Relaxed crystal structures

In15BAs16 (I-43m), relaxed in HSEsol:
{"group": "I-43m", "cell": {"a": 11.916}, "sites": [["B", "2a", 0, 0, 0], ["In", "6b", 0, 0.5, 0.5], ["In", "24g", 0.2424, 0.2424, -0.0018], ["As", "8c", 0.104, 0.104, 0.104], ["As", "24g", 0.3712, 0.3712, 0.1226]]}

In15BSbAs15 (R3m), relaxed in HSEsol:
{"group": "R3m", "cell": {"a": 16.914, "c": 10.39}, "sites": [["B", "3a", 0, 0, -0.0113], ["Sb", "3a", 0, 0, 0.2113], ["In", "9b", 0.1662, -0.1662, 0.3353], ["In", "9b", -0.0854, 0.0854, 0.3291], ["In", "9b", 0.0807, -0.0807, -0.3256], ["In", "18c", -0.2408, -0.2429, 0.0018], ["As", "9b", 0.0697, -0.0697, -0.0728], ["As", "9b", -0.0836, 0.0836, 0.5807], ["As", "9b", 0.1647, -0.1647, -0.413], ["As", "18c", -0.4103, -0.3303, -0.0818]]}

BeIn15As15Se (R3m), relaxed in HSEsol:
{"group": "R3m", "cell": {"a": 16.937, "c": 10.383}, "sites": [["Be", "3a", 0, 0, -0.0034], ["Se", "3a", 0, 0, 0.2266], ["In", "9b", 0.1668, -0.1668, 0.3341], ["In", "9b", -0.085, 0.085, 0.3308], ["In", "9b", 0.0824, -0.0824, -0.3249], ["In", "18c", -0.2452, -0.2438, -0.0038], ["As", "9b", 0.0738, -0.0738, -0.0743], ["As", "9b", -0.0826, 0.0826, 0.5815], ["As", "9b", 0.1658, -0.1658, -0.4147], ["As", "18c", -0.4148, -0.3329, -0.0859]]}

BeIn15As15S (R3m), relaxed in HSEsol:
{"group": "R3m", "cell": {"a": 16.9, "c": 10.345}, "sites": [["Be", "3a", 0, 0, 0.0081], ["S", "3a", 0, 0, 0.2265], ["In", "9b", 0.167, -0.167, 0.333], ["In", "9b", -0.0829, 0.0829, 0.3268], ["In", "9b", 0.0821, -0.0821, -0.3244], ["In", "18c", -0.2456, -0.2436, -0.0047], ["As", "9b", 0.0732, -0.0732, -0.0728], ["As", "9b", -0.0822, 0.0822, 0.579], ["As", "9b", 0.1657, -0.1657, -0.4149], ["As", "18c", -0.4157, -0.333, -0.0865]]}

BeIn15As15Te (Cm), relaxed in HSEsol:
{"group": "Cm", "cell": {"a": 12.028, "b": 16.998, "c": 10.417, "beta": 125.24}, "sites": [["Be", "2a", -0.0009, 0, -0.0025], ["Te", "2a", 0.4959, 0, 0.7458], ["In", "2a", 0.5007, 0, 0.023], ["In", "4b", 0.25, 0.2499, 0.4985], ["In", "2a", 0.2232, 0, 0.4667], ["In", "2a", -0.2411, 0, -0.487], ["In", "4b", 0.0001, 0.2449, 0.0021], ["In", "4b", 0.3668, 0.1223, 0.247], ["In", "4b", -0.1248, 0.1245, 0.242], ["In", "4b", 0.1203, 0.1202, -0.2466], ["In", "4b", -0.3557, 0.1336, -0.2425], ["As", "2a", 0.2208, 0, 0.2165], ["As", "2a", -0.0006, 0, -0.2217], ["As", "4b", -0.1085, 0.1113, 0.0026], ["As", "2a", -0.2445, 0, -0.7417], ["As", "4b", -0.1266, 0.3716, 0.0003], ["As", "4b", 0.6218, 0.1243, 0.4946], ["As", "4b", -0.2491, 0.2488, 0.2488], ["As", "4b", 0.1218, 0.126, -0.4981], ["As", "4b", -0.4988, 0.2505, -0.2485]]}

BeIn15As15Se (Cm), relaxed in HSEsol:
{"group": "Cm", "cell": {"a": 11.978, "b": 16.952, "c": 10.383, "beta": 125.21}, "sites": [["Be", "2a", -0.0004, 0, -0.0008], ["Se", "2a", 0.4976, 0, 0.7467], ["In", "2a", 0.5006, 0, 0.0111], ["In", "4b", 0.2496, 0.2505, 0.4991], ["In", "2a", 0.2358, 0, 0.4788], ["In", "2a", -0.2416, 0, -0.4888], ["In", "4b", -0.0013, 0.2443, 0.0011], ["In", "4b", 0.3676, 0.1217, 0.2459], ["In", "4b", -0.1231, 0.1241, 0.2432], ["In", "4b", 0.1204, 0.1211, -0.2467], ["In", "4b", -0.3612, 0.1282, -0.2425], ["As", "2a", 0.2223, 0, 0.22], ["As", "2a", -0.0003, 0, -0.2216], ["As", "4b", -0.1104, 0.1103, 0.0013], ["As", "2a", -0.2461, 0, -0.7451], ["As", "4b", -0.1255, 0.3723, -0.0015], ["As", "4b", 0.6211, 0.1235, 0.4963], ["As", "4b", -0.249, 0.249, 0.2485], ["As", "4b", 0.1246, 0.1251, -0.4965], ["As", "4b", -0.4988, 0.249, -0.2484]]}
